Relaxed crystal structures

La5PS4 (I4/mmm), relaxed in r2SCAN+rVV10:
{"group": "I4/mmm", "cell": {"a": 4.174, "c": 29.51}, "sites": [["La", "2a", 0, 0, 0], ["La", "4e", 0, 0, 0.2007], ["La", "4e", 0, 0, 0.4001], ["P", "2b", 0, 0, 0.5], ["S", "4e", 0, 0, 0.1008], ["S", "4e", 0, 0, 0.3]]}

Y5P4S (I4/m), relaxed in r2SCAN+rVV10:
{"group": "I4/m", "cell": {"a": 8.913, "c": 5.63}, "sites": [["Y", "2a", 0, 0, 0], ["Y", "8h", 0.1963, 0.3984, 0], ["P", "8h", 0.1005, 0.7015, 0], ["S", "2b", 0, 0, 0.5]]}

Tb3P2S (Immm), relaxed in r2SCAN+rVV10:
{"group": "Immm", "cell": {"a": 3.983, "b": 5.62, "c": 11.942}, "sites": [["Tb", "2a", 0, 0, 0], ["Tb", "4i", 0, 0, 0.3296], ["P", "4j", 0.5, 0, 0.1658], ["S", "2d", 0.5, 0, 0.5]]}

La8P4S3 (C2/m), relaxed in r2SCAN+rVV10:
{"group": "C2/m", "cell": {"a": 11.875, "b": 11.903, "c": 8.407, "beta": 134.87}, "sites": [["La", "4g", 0, 0.2467, 0], ["La", "4h", 0, 0.2517, 0.5], ["La", "4i", 0.2469, 0, 0.4903], ["La", "4i", 0.2499, 0, 0.0022], ["P", "2a", 0, 0, 0], ["P", "2d", 0, 0.5, 0.5], ["P", "4e", 0.25, 0.25, 0], ["S", "2c", 0, 0, 0.5], ["S", "4f", 0.25, 0.25, 0.5]]}

La8P4S3 (R-3m), relaxed in r2SCAN+rVV10:
{"group": "R-3m", "cell": {"a": 8.426, "c": 20.577}, "sites": [["La", "6c", 0, 0, 0.2482], ["La", "18h", 0.4989, 0.5011, 0.2481], ["P", "3b", 0, 0, 0.5], ["P", "9d", 0.5, 0, 0.5], ["S", "9e", 0.5, 0, 0]]}

Y5P4S (I4/mmm), relaxed in r2SCAN+rVV10:
{"group": "I4/mmm", "cell": {"a": 3.984, "c": 28.172}, "sites": [["Y", "2a", 0, 0, 0], ["Y", "4e", 0, 0, 0.2003], ["Y", "4e", 0, 0, 0.3983], ["S", "2b", 0, 0, 0.5], ["P", "4e", 0, 0, 0.0981], ["P", "4e", 0, 0, 0.3003]]}

La2SnS5 (Pbam), relaxed in PBEsol:
{"group": "Pbam", "cell": {"a": 7.774, "b": 11.192, "c": 4.011}, "sites": [["La", "4g", 0.0757, 0.3311, 0], ["Sn", "2b", 0, 0, 0.5], ["S", "2d", 0, 0.5, 0.5], ["S", "4g", 0.194, 0.0672, 0], ["S", "4h", 0.1437, 0.7948, 0.5]]}
